Relaxed structures: Immm V3B4(001) on F-43m GaAs(110)

8 cells of V3B4(001) on 3 of GaAs(110), with [100] along [001]; the film is strained by −0.9% and −4.8% in the plane and +1.0% along its normal. The learned potential PET-MAD placed the film on the substrate, for up to three pairs of terminations. DFT then relaxed up to 6 Å on each side of the interface, with the rest of the substrate held and the rest of the film rigid, and the same atoms of each slab alone.

The interface (36 As, 64 B, 36 Ga and 48 V atoms), relaxed in r2SCAN+rVV10:
184
Lattice="0 5.6497 0 -11.9848 0 0 0 0 50.4" pbc="T T F"
As -7.998 1.229 7.375
As -4.003 1.229 7.375
As -0.008 1.229 7.375
Ga -9.995 2.421 8.044
Ga -6 2.421 8.044
Ga -2.005 2.421 8.044
Ga -7.991 0.015 9.528
Ga -3.996 0.015 9.528
Ga -0.001 0.015 9.528
As -9.99 4.246 9.628
As -5.995 4.246 9.628
As -2 4.246 9.628
As -7.991 1.387 11.594
As -3.996 1.387 11.594
As -0.001 1.387 11.594
Ga -9.987 2.811 11.625
Ga -5.992 2.811 11.625
Ga -1.998 2.811 11.625
Ga -7.99 0 13.607
Ga -3.995 0 13.607
Ga 0 0 13.607
As -9.987 4.237 13.607
As -5.992 4.237 13.607
As -1.997 4.237 13.607
As -7.99 1.412 15.605
As -3.995 1.412 15.605
As 0 1.412 15.605
Ga -9.987 2.825 15.605
Ga -5.992 2.825 15.605
Ga -1.997 2.825 15.605
Ga -7.99 0 17.602
Ga -3.995 0 17.602
Ga 0 0 17.602
As -9.987 4.237 17.602
As -5.992 4.237 17.602
As -1.997 4.237 17.602
As -7.99 1.412 19.6
As -3.995 1.412 19.6
As 0 1.412 19.6
Ga -9.987 2.825 19.6
Ga -5.992 2.825 19.6
Ga -1.997 2.825 19.6
Ga -7.99 0 21.597
Ga -3.995 0 21.597
Ga 0 0 21.597
As -9.987 4.237 21.597
As -5.992 4.237 21.597
As -1.997 4.237 21.597
As -7.99 1.412 23.594
As -3.995 1.412 23.594
As 0 1.412 23.594
Ga -9.987 2.825 23.594
Ga -5.992 2.825 23.594
Ga -1.997 2.825 23.594
As -5.963 4.312 25.542
As -2.015 4.313 25.542
Ga -11.953 5.59 25.549
Ga -8.01 5.591 25.55
Ga -3.989 0.108 25.649
As -9.981 4.144 25.645
Ga -6.1 2.866 27.451
Ga -1.871 2.866 27.45
As -7.924 1.276 27.568
As -0.045 1.278 27.565
As -3.985 1.605 27.603
Ga -9.976 2.668 27.655
As -6.643 3.634 29.84
As -1.313 3.635 29.839
Ga -7.072 0.731 29.858
Ga -3.976 0.72 29.884
Ga -0.883 0.732 29.857
As -9.97 3.607 29.936
V -11.461 2.227 31.522
V -8.475 2.228 31.522
V -11.458 4.966 31.512
V -8.478 4.965 31.512
V -5.471 2.198 31.565
V -2.481 2.199 31.565
V -5.458 5.005 31.554
V -2.494 5.005 31.554
B -9.968 0.772 32.199
B -6.97 0.773 32.229
B -0.981 0.773 32.229
B -3.976 3.601 32.241
B -3.976 0.78 32.258
B -9.968 3.596 32.318
B -6.986 3.602 32.295
B -0.965 3.602 32.295
B -9.968 2.169 33.168
B -6.972 2.179 33.162
B -3.976 2.192 33.181
B -0.979 2.179 33.161
B -9.968 5.025 33.168
B -6.972 5.021 33.164
B -3.976 5.012 33.18
B -0.98 5.021 33.164
V -11.467 0.773 34.036
V -8.469 0.773 34.036
V -5.474 0.774 34.049
V -2.477 0.774 34.049
V -8.471 3.599 34.05
V -11.465 3.599 34.05
V -5.473 3.6 34.056
V -2.478 3.6 34.056
B -9.968 2.182 34.907
B -6.976 2.184 34.907
B -3.975 2.187 34.916
B -0.975 2.184 34.907
B -9.968 5.016 34.908
B -6.976 5.015 34.908
B -3.975 5.012 34.916
B -0.975 5.015 34.908
B -9.968 0.774 35.868
B -6.973 0.774 35.869
B -3.975 0.775 35.87
B -0.978 0.774 35.868
B -9.968 3.599 35.862
B -6.972 3.599 35.863
B -3.975 3.6 35.87
B -0.979 3.599 35.863
V -11.466 2.187 36.538
V -8.47 2.187 36.538
V -5.473 2.187 36.538
V -2.477 2.187 36.538
V -11.466 5.012 36.538
V -8.47 5.012 36.538
V -5.473 5.012 36.538
V -2.477 5.012 36.538
V -9.969 0.774 38.19
V -6.972 0.774 38.19
V -3.976 0.774 38.19
V -0.98 0.774 38.19
V -9.969 3.599 38.19
V -6.972 3.599 38.19
V -3.976 3.599 38.19
V -0.98 3.599 38.19
B -11.467 2.186 38.865
B -8.47 2.186 38.865
B -5.474 2.186 38.865
B -2.478 2.186 38.865
B -11.467 5.011 38.865
B -8.47 5.011 38.865
B -5.474 5.011 38.865
B -2.478 5.011 38.865
B -11.467 0.774 39.815
B -8.47 0.774 39.815
B -5.474 0.774 39.815
B -2.478 0.774 39.815
B -11.467 3.598 39.815
B -8.47 3.598 39.815
B -5.474 3.598 39.815
B -2.478 3.598 39.815
V -9.967 2.187 40.647
V -6.971 2.187 40.647
V -3.975 2.187 40.647
V -0.979 2.187 40.647
V -9.967 5.011 40.647
V -6.971 5.011 40.647
V -3.975 5.011 40.647
V -0.979 5.011 40.647
B -11.467 0.774 41.55
B -8.471 0.774 41.55
B -5.475 0.774 41.55
B -2.479 0.774 41.55
B -11.467 3.599 41.55
B -8.471 3.599 41.55
B -5.475 3.599 41.55
B -2.479 3.599 41.55
B -11.469 2.185 42.545
B -8.473 2.185 42.545
B -5.477 2.185 42.545
B -2.481 2.185 42.545
B -11.469 5.01 42.545
B -8.473 5.01 42.545
B -5.477 5.01 42.545
B -2.481 5.01 42.545
V -9.972 0.774 43.068
V -6.976 0.774 43.068
V -3.979 0.774 43.068
V -0.983 0.774 43.068
V -9.972 3.599 43.068
V -6.976 3.599 43.068
V -3.979 3.599 43.068
V -0.983 3.599 43.068

The strained slab of Immm V3B4(001) alone (64 B and 48 V atoms), relaxed in r2SCAN+rVV10:
112
Lattice="0 5.6497 0 -11.9848 0 0 0 0 25.6" pbc="T T F"
V -11.461 2.19 7.059
V -8.465 2.19 7.059
V -5.469 2.19 7.059
V -2.473 2.19 7.059
V -11.461 5.015 7.059
V -8.465 5.015 7.059
V -5.469 5.015 7.059
V -2.473 5.015 7.059
B -9.963 0.778 7.628
B -6.967 0.778 7.628
B -3.971 0.778 7.628
B -0.975 0.778 7.628
B -9.963 3.602 7.628
B -6.967 3.602 7.628
B -3.971 3.602 7.628
B -0.975 3.602 7.628
B -9.963 2.19 8.591
B -6.967 2.19 8.591
B -3.97 2.19 8.591
B -0.974 2.19 8.591
B -9.963 5.015 8.591
B -6.967 5.015 8.591
B -3.97 5.015 8.591
B -0.974 5.015 8.591
V -11.46 0.778 9.488
V -8.464 0.778 9.488
V -5.468 0.778 9.488
V -2.472 0.778 9.488
V -11.46 3.602 9.488
V -8.464 3.602 9.488
V -5.468 3.602 9.488
V -2.472 3.602 9.488
B -9.962 2.19 10.339
B -6.966 2.19 10.339
B -3.97 2.19 10.339
B -0.974 2.19 10.339
B -9.962 5.015 10.339
B -6.966 5.015 10.339
B -3.97 5.015 10.339
B -0.974 5.015 10.339
B -9.962 0.778 11.293
B -6.966 0.778 11.293
B -3.97 0.778 11.293
B -0.974 0.778 11.293
B -9.962 3.602 11.293
B -6.966 3.602 11.293
B -3.97 3.602 11.293
B -0.974 3.602 11.293
V -11.461 2.19 11.971
V -8.464 2.19 11.971
V -5.468 2.19 11.971
V -2.472 2.19 11.971
V -11.461 5.015 11.971
V -8.464 5.015 11.971
V -5.468 5.015 11.971
V -2.472 5.015 11.971
V -9.963 0.777 13.623
V -6.967 0.777 13.623
V -3.971 0.777 13.623
V -0.975 0.777 13.623
V -9.963 3.602 13.623
V -6.967 3.602 13.623
V -3.971 3.602 13.623
V -0.975 3.602 13.623
B -11.461 2.189 14.298
B -8.465 2.189 14.298
B -5.469 2.189 14.298
B -2.473 2.189 14.298
B -11.461 5.014 14.298
B -8.465 5.014 14.298
B -5.469 5.014 14.298
B -2.473 5.014 14.298
B -11.461 0.777 15.249
B -8.465 0.777 15.249
B -5.469 0.777 15.249
B -2.473 0.777 15.249
B -11.461 3.602 15.249
B -8.465 3.602 15.249
B -5.469 3.602 15.249
B -2.473 3.602 15.249
V -9.962 2.19 16.08
V -6.966 2.19 16.08
V -3.97 2.19 16.08
V -0.974 2.19 16.08
V -9.962 5.014 16.08
V -6.966 5.014 16.08
V -3.97 5.014 16.08
V -0.974 5.014 16.08
B -11.462 0.777 16.983
B -8.466 0.777 16.983
B -5.469 0.777 16.983
B -2.473 0.777 16.983
B -11.462 3.602 16.983
B -8.466 3.602 16.983
B -5.469 3.602 16.983
B -2.473 3.602 16.983
B -11.464 2.188 17.978
B -8.468 2.188 17.978
B -5.472 2.188 17.978
B -2.475 2.188 17.978
B -11.464 5.013 17.978
B -8.468 5.013 17.978
B -5.472 5.013 17.978
B -2.475 5.013 17.978
V -9.966 0.777 18.501
V -6.97 0.777 18.501
V -3.974 0.777 18.501
V -0.978 0.777 18.501
V -9.966 3.602 18.501
V -6.97 3.602 18.501
V -3.974 3.602 18.501
V -0.978 3.602 18.501
